Relaxed crystal structures

Sr4NiO6 (R-3c), relaxed in r2SCAN:
{"group": "R-3c", "cell": {"a": 9.573, "c": 11.826}, "sites": [["Sr", "6a", 0, 0, 0.25], ["Sr", "18e", 0.3715, 0, 0.25], ["Ni", "6b", 0, 0, 0], ["O", "36f", 0.1774, 0.0242, 0.0948]]}

SrFeO4 (I41/a), relaxed in r2SCAN:
{"group": "I4_1/a", "origin": 2, "cell": {"a": 5.15, "c": 12.433}, "sites": [["Sr", "4b", 0, 0.25, 0.625], ["Fe", "4a", 0, 0.25, 0.125], ["O", "16f", 0.1022, 0.0057, 0.1981]]}

SrFeO4 (I41/amd), relaxed in r2SCAN:
{"group": "I4_1/amd", "origin": 2, "cell": {"a": 7.526, "c": 6.483}, "sites": [["Sr", "4a", 0, 0.75, 0.125], ["Fe", "4b", 0, 0.25, 0.375], ["O", "16h", 0, 0.4224, 0.221]]}

SrFeO4 (I41/amd), relaxed in HSE06:
{"group": "I4_1/amd", "origin": 2, "cell": {"a": 7.556, "c": 6.473}, "sites": [["Sr", "4a", 0, 0.75, 0.125], ["Fe", "4b", 0, 0.25, 0.375], ["O", "16h", 0, 0.4203, 0.2218]]}

Sr2Ag2O5 (P42/m), relaxed in r2SCAN:
{"group": "P4_2/m", "cell": {"a": 6.923, "c": 5.635}, "sites": [["Sr", "4j", 0.2637, 0.0931, 0], ["Ag", "4j", 0.3166, 0.5903, 0], ["O", "2e", 0, 0, 0.25], ["O", "8k", 0.2157, 0.4081, 0.255]]}

SrFeO4 (P21/c), relaxed in r2SCAN:
{"group": "P2_1/n", "cell": {"a": 7.053, "b": 7.373, "c": 6.691, "beta": 102.67}, "sites": [["Sr", "4e", 0.2258, 0.1595, 0.3975], ["Fe", "4e", 0.1969, 0.1668, 0.8868], ["O", "4e", 0.2572, 0.0056, 0.0564], ["O", "4e", 0.1171, 0.3372, 0.0061], ["O", "4e", 0.0212, 0.1091, 0.6944], ["O", "4e", 0.3763, 0.2225, 0.7822]]}

Sr7Ag2O12 (R32), relaxed in r2SCAN:
{"group": "R32", "cell": {"a": 9.618, "c": 12.029}, "sites": [["Sr", "3a", 0, 0, 0], ["Sr", "9d", 0.371, 0, 0], ["Sr", "9e", 0.6538, 0, 0.5], ["Ag", "6c", 0, 0, 0.2505], ["O", "18f", 0.1847, 0.0254, 0.8502], ["O", "18f", 0.8129, 0.9748, 0.6592]]}

Sr4AgO6 (C2/c), relaxed in r2SCAN:
{"group": "I2/a", "cell": {"a": 11.986, "b": 9.771, "c": 7.077, "beta": 126.34}, "sites": [["Sr", "4e", 0.25, -0.0075, 0], ["Sr", "4e", 0.25, 0.371, 0], ["Sr", "8f", 0.438, 0.8174, 0.5586], ["Ag", "4a", 0, 0, 0], ["O", "8f", 0.1187, 0.1673, 0.0483], ["O", "8f", 0.1788, 0.8916, 0.2382], ["O", "8f", 0.0076, 0.9279, 0.701]]}

Sr15Ag4O24 (P2), relaxed in r2SCAN:
{"group": "P2", "cell": {"a": 11.994, "b": 9.699, "c": 6.973, "beta": 126.11}, "sites": [["Sr", "1a", 0, 0, 0], ["Sr", "1d", 0.5, 0.5011, 0.5], ["Sr", "1b", 0, 0.5087, 0.5], ["Sr", "1a", 0, 0.371, 0], ["Sr", "1c", 0.5, 0.6493, 0], ["Sr", "1d", 0.5, 0.8782, 0.5], ["Sr", "1b", 0, 0.1362, 0.5], ["Sr", "2e", 0.1971, 0.8224, 0.576], ["Sr", "2e", 0.324, 0.1817, 0.4767], ["Sr", "2e", 0.6808, 0.3173, 0.0474], ["Sr", "2e", 0.8141, 0.6849, 0.9429], ["Ag", "2e", 0.7471, 0.0055, -0.0038], ["Ag", "2e", 0.2506, 0.5041, 0.5014], ["O", "2e", 0.8676, 0.1731, 0.0465], ["O", "2e", 0.9278, 0.8981, 0.2373], ["O", "2e", 0.7568, 0.9393, 0.7219], ["O", "2e", 0.6404, 0.8338, 0.9516], ["O", "2e", 0.5773, 0.1134, 0.7515], ["O", "2e", 0.7474, 0.0717, 0.2712], ["O", "2e", 0.3658, 0.676, 0.5428], ["O", "2e", 0.4291, 0.3988, 0.739], ["O", "2e", 0.2584, 0.432, 0.203], ["O", "2e", 0.1354, 0.3317, 0.4593], ["O", "2e", 0.0722, 0.6115, 0.2645], ["O", "2e", 0.2426, 0.5796, 0.7983]]}

Sr15Ag4O24 (P2), relaxed in r2SCAN:
{"group": "P2", "cell": {"a": 12.002, "b": 9.717, "c": 6.867, "beta": 124.96}, "sites": [["Sr", "1a", 0, 0, 0], ["Sr", "1d", 0.5, 0.4977, 0.5], ["Sr", "1b", 0, 0.5073, 0.5], ["Sr", "1a", 0, 0.3713, 0], ["Sr", "1c", 0.5, 0.6472, 0], ["Sr", "1d", 0.5, 0.8746, 0.5], ["Sr", "1b", 0, 0.1353, 0.5], ["Sr", "2e", 0.1945, 0.8201, 0.5687], ["Sr", "2e", 0.3252, 0.1775, 0.4786], ["Sr", "2e", 0.6766, 0.3096, 0.0485], ["Sr", "2e", 0.818, 0.6868, 0.9418], ["Ag", "2e", 0.7473, 0.0023, -0.0028], ["Ag", "2e", 0.2508, 0.5012, 0.5019], ["O", "2e", 0.8627, 0.1728, 0.0378], ["O", "2e", 0.9259, 0.8998, 0.2375], ["O", "2e", 0.7591, 0.9351, 0.7229], ["O", "2e", 0.6445, 0.8285, 0.9597], ["O", "2e", 0.5781, 0.1056, 0.7528], ["O", "2e", 0.7481, 0.0695, 0.2754], ["O", "2e", 0.3662, 0.6737, 0.5439], ["O", "2e", 0.4426, 0.3821, 0.7463], ["O", "2e", 0.254, 0.4389, 0.2207], ["O", "2e", 0.1342, 0.329, 0.4568], ["O", "2e", 0.0582, 0.6242, 0.256], ["O", "2e", 0.2471, 0.5657, 0.7824]]}

Sr4CuO6 (C2/c), relaxed in r2SCAN:
{"group": "I2/a", "cell": {"a": 11.899, "b": 9.731, "c": 6.741, "beta": 125.09}, "sites": [["Sr", "4e", 0.25, 0.0085, 0], ["Sr", "4e", 0.25, 0.3708, 0], ["Sr", "8f", 0.4385, 0.8114, 0.5616], ["Cu", "4a", 0, 0, 0], ["O", "8f", 0.1139, 0.1806, 0.0366], ["O", "8f", 0.1711, 0.8994, 0.2275], ["O", "8f", 0.0073, 0.9399, 0.7358]]}

Sr4AgO6 (P-1), relaxed in r2SCAN:
{"group": "P-1", "cell": {"a": 6.884, "b": 7.269, "c": 6.816, "alpha": 93.49, "beta": 90.35, "gamma": 94.71}, "sites": [["Sr", "2i", 0.2441, 0.2223, 0.714], ["Sr", "2i", 0.6069, 0.8917, 0.7446], ["Sr", "2i", 0.2656, 0.5997, 0.1177], ["Sr", "2i", 0.8675, 0.2757, 0.367], ["Ag", "1a", 0, 0, 0], ["Ag", "1h", 0.5, 0.5, 0.5], ["O", "2i", 0.2766, 0.9512, 0.9206], ["O", "2i", 0.0609, 0.2809, 0.0195], ["O", "2i", 0.9289, 0.0186, 0.5796], ["O", "2i", 0.5737, 0.1874, 0.6137], ["O", "2i", 0.2094, 0.4235, 0.434], ["O", "2i", 0.4184, 0.5581, 0.7864]]}

Sr4AgO6 (C2/c), relaxed in r2SCAN:
{"group": "I2/a", "cell": {"a": 11.99, "b": 9.936, "c": 6.836, "beta": 124.9}, "sites": [["Sr", "4e", 0.25, 0.0109, 0], ["Sr", "4e", 0.25, 0.3696, 0], ["Sr", "8f", 0.4363, 0.8126, 0.5563], ["Ag", "4a", 0, 0, 0], ["O", "8f", 0.1186, 0.187, 0.0394], ["O", "8f", 0.18, 0.8938, 0.2345], ["O", "8f", 0.0088, 0.9406, 0.7219]]}

Sr4AgO6 (C2/c), relaxed in r2SCAN:
{"group": "I2/a", "cell": {"a": 12.082, "b": 10.349, "c": 6.77, "beta": 126.51}, "sites": [["Sr", "4e", 0.25, 0.0227, 0], ["Sr", "4e", 0.25, 0.3691, 0], ["Sr", "8f", 0.4213, 0.8048, 0.5626], ["Ag", "4a", 0, 0, 0], ["O", "8f", 0.1097, 0.1834, 0.0396], ["O", "8f", 0.1889, 0.8911, 0.2223], ["O", "8f", 0.9969, 0.9659, 0.5968]]}
